Relaxed structures: P63/mmc TaS2(0001) on Fm-3m PtIn2(111)

13 cells of TaS2(0001) on 7 of PtIn2(111), with [2-750] along [2-31]; the film is strained by −0.2% and −0.2% in the plane and +0.2% along its normal. The learned potential PET-MAD placed the film on the substrate, for up to three pairs of terminations. DFT then relaxed up to 6 Å on each side of the interface, with the rest of the substrate held and the rest of the film rigid, and the same atoms of each slab alone.

The interface (56 In, 28 Pt, 52 S and 26 Ta atoms), relaxed in r2SCAN+rVV10:
162
Lattice="-2.2581 11.7332 0 -9.0322 -7.8221 0 0 0 38.4" pbc="T T F"
In -9.027 -5.214 7.105
In -6.769 -1.303 7.105
In -2.253 -1.303 7.105
In -9.027 2.608 7.105
In -4.511 2.608 7.105
In -6.769 6.519 7.105
In -2.253 6.519 7.105
Pt -6.769 -3.911 7.94
Pt -9.027 0 7.94
Pt -4.511 0 7.94
Pt -11.285 3.911 7.94
Pt -6.769 3.911 7.94
Pt -2.253 3.911 7.94
Pt -4.511 7.822 7.94
In -9.027 -2.606 8.866
In -4.511 -2.606 8.866
In -6.769 1.305 8.866
In -2.253 1.305 8.866
In -9.027 5.216 8.866
In -4.511 5.216 8.866
In -2.253 9.127 8.866
In -9.029 -7.82 10.706
In -6.771 -3.909 10.706
In -9.029 0.002 10.706
In -4.513 0.002 10.706
In -6.771 3.913 10.706
In -2.255 3.913 10.706
In -4.513 7.824 10.706
Pt -9.032 -2.607 11.623
Pt -4.516 -2.607 11.623
Pt -6.774 1.304 11.623
Pt -2.258 1.304 11.623
Pt -9.032 5.215 11.623
Pt -4.516 5.215 11.623
Pt -2.258 9.126 11.623
In -9.032 -5.215 12.544
In -6.774 -1.304 12.544
In -2.258 -1.304 12.544
In -9.032 2.607 12.544
In -4.516 2.607 12.544
In -6.774 6.518 12.544
In -2.258 6.518 12.544
In -9.032 -2.607 14.388
In -4.516 -2.607 14.388
In -6.774 1.304 14.388
In -2.258 1.304 14.388
In -9.032 5.215 14.388
In -4.516 5.215 14.388
In -2.258 9.126 14.388
Pt -9.029 -5.215 15.294
Pt -6.781 -1.294 15.307
Pt -9.022 2.613 15.307
Pt -4.519 2.597 15.308
Pt -6.736 6.523 15.349
Pt -2.267 -1.332 15.352
Pt -2.278 6.542 15.35
In -6.75 -3.912 16.127
In -2.257 3.92 16.129
In -2.259 11.718 16.145
In -9.033 0.002 16.194
In -4.503 -0.008 16.2
In -6.76 3.916 16.192
In -4.506 7.822 16.368
In -9.039 -5.219 18.012
In -6.765 -1.274 18.046
In -4.546 2.6 18.049
In -2.273 -1.387 18.126
In -9.014 2.59 18.053
In -6.691 6.549 18.12
In -2.326 6.582 18.122
Pt -6.759 -3.918 18.8
Pt -2.278 3.937 18.802
Pt -2.273 11.711 18.83
Pt -9.018 0.011 18.906
Pt -4.527 0.013 18.916
Pt -6.778 3.9 18.907
Pt -4.52 7.84 19.407
In -9.026 -2.622 19.652
In -2.244 1.341 19.672
In -9.061 5.23 19.675
In -4.606 -2.556 19.834
In -4.521 5.149 19.852
In -2.179 9.175 19.863
In -6.776 1.317 19.979
S -4.533 7.906 22.013
S -5.571 -3.506 22.122
S -3.67 -0.806 22.1
S -6.963 -0.519 22.13
S -10.261 -0.207 22.1
S -5.046 2.2 22.132
S -8.361 2.499 22.134
S -3.151 4.901 22.124
S -6.446 5.201 22.105
S -2.617 10.614 22.117
S -7.476 -6.228 22.16
S -8.88 -3.208 22.157
S -1.758 1.883 22.159
Ta -2.965 6.82 23.647
Ta -6.266 7.105 23.646
Ta -4.371 9.821 23.641
Ta -7.308 -4.312 23.695
Ta -5.399 -1.59 23.702
Ta -8.705 -1.285 23.702
Ta -0.187 0.782 23.698
Ta -3.515 1.083 23.706
Ta -6.792 1.4 23.727
Ta -10.08 1.691 23.704
Ta -1.589 3.806 23.695
Ta -4.898 4.093 23.705
Ta -8.161 4.388 23.709
S -7.48 -6.229 25.225
S -5.559 -3.524 25.21
S -8.876 -3.216 25.225
S -3.649 -0.832 25.229
S -10.283 -0.215 25.227
S -1.756 1.888 25.225
S -3.147 4.916 25.213
S -6.435 5.223 25.229
S -4.531 7.911 25.166
S -2.635 10.604 25.213
S -6.965 -0.516 25.25
S -5.052 2.194 25.256
S -8.355 2.493 25.256
S -9.052 -5.12 28.18
S -3.841 -2.713 28.18
S -7.141 -2.412 28.18
S -1.93 -0.005 28.18
S -5.23 0.296 28.18
S -8.53 0.596 28.18
S -3.32 3.003 28.18
S -6.62 3.304 28.18
S -9.92 3.605 28.18
S -1.409 5.711 28.18
S -4.709 6.012 28.18
S -8.009 6.313 28.18
S -2.799 8.72 28.18
Ta -7.316 -4.321 29.728
Ta -5.405 -1.613 29.728
Ta -8.706 -1.312 29.728
Ta -0.195 0.794 29.728
Ta -3.495 1.095 29.728
Ta -6.795 1.395 29.728
Ta -10.095 1.696 29.728
Ta -1.584 3.802 29.728
Ta -4.884 4.103 29.728
Ta -8.185 4.404 29.728
Ta -2.974 6.811 29.728
Ta -6.274 7.112 29.728
Ta -4.363 9.819 29.728
S -9.056 -5.124 31.291
S -3.845 -2.718 31.291
S -7.145 -2.417 31.291
S -1.934 -0.01 31.291
S -5.234 0.291 31.291
S -8.534 0.592 31.291
S -3.324 2.999 31.291
S -6.624 3.299 31.291
S -9.924 3.6 31.291
S -1.413 5.706 31.291
S -4.713 6.007 31.291
S -8.013 6.308 31.291
S -2.802 8.715 31.291

The strained slab of P63/mmc TaS2(0001) alone (52 S and 26 Ta atoms), relaxed in r2SCAN+rVV10:
78
Lattice="-2.2581 11.7332 0 -9.0322 -7.8221 0 0 0 22.4" pbc="T T F"
S -7.495 -6.216 6.604
S -5.583 -3.509 6.603
S -8.885 -3.208 6.603
S -3.673 -0.802 6.604
S -6.974 -0.5 6.603
S -10.274 -0.2 6.604
S -1.763 1.906 6.604
S -5.063 2.208 6.603
S -8.364 2.508 6.604
S -3.152 4.915 6.604
S -6.453 5.215 6.603
S -4.543 7.924 6.603
S -2.631 10.632 6.603
Ta -7.318 -4.313 8.163
Ta -5.409 -1.607 8.163
Ta -8.707 -1.308 8.162
Ta -0.196 0.8 8.162
Ta -3.497 1.101 8.163
Ta -6.796 1.402 8.162
Ta -10.1 1.702 8.162
Ta -1.587 3.808 8.163
Ta -4.886 4.11 8.163
Ta -8.187 4.41 8.163
Ta -2.977 6.819 8.163
Ta -6.276 7.117 8.163
Ta -4.364 9.825 8.163
S -7.497 -6.217 9.715
S -5.586 -3.51 9.715
S -8.887 -3.209 9.715
S -3.676 -0.803 9.715
S -6.976 -0.501 9.715
S -10.276 -0.201 9.715
S -1.765 1.905 9.715
S -5.065 2.206 9.715
S -8.366 2.507 9.714
S -3.154 4.915 9.715
S -6.455 5.214 9.716
S -4.545 7.922 9.716
S -2.634 10.631 9.716
S -9.06 -5.11 12.684
S -3.849 -2.703 12.684
S -7.149 -2.402 12.684
S -1.938 0.005 12.684
S -5.238 0.305 12.684
S -8.539 0.606 12.684
S -3.328 3.013 12.684
S -6.628 3.314 12.684
S -9.928 3.615 12.684
S -1.417 5.721 12.684
S -4.717 6.022 12.684
S -8.018 6.322 12.684
S -2.807 8.729 12.684
Ta -7.324 -4.311 14.233
Ta -5.414 -1.603 14.233
Ta -8.714 -1.302 14.233
Ta -0.203 0.804 14.233
Ta -3.503 1.104 14.233
Ta -6.803 1.405 14.233
Ta -10.103 1.706 14.233
Ta -1.592 3.812 14.233
Ta -4.892 4.113 14.233
Ta -8.193 4.414 14.233
Ta -2.982 6.821 14.233
Ta -6.282 7.121 14.233
Ta -4.371 9.829 14.233
S -9.064 -5.115 15.795
S -3.853 -2.708 15.795
S -7.153 -2.407 15.795
S -1.942 0 15.795
S -5.242 0.301 15.795
S -8.543 0.602 15.795
S -3.332 3.008 15.795
S -6.632 3.309 15.795
S -9.932 3.61 15.795
S -1.421 5.716 15.795
S -4.721 6.017 15.795
S -8.021 6.318 15.795
S -2.811 8.725 15.795
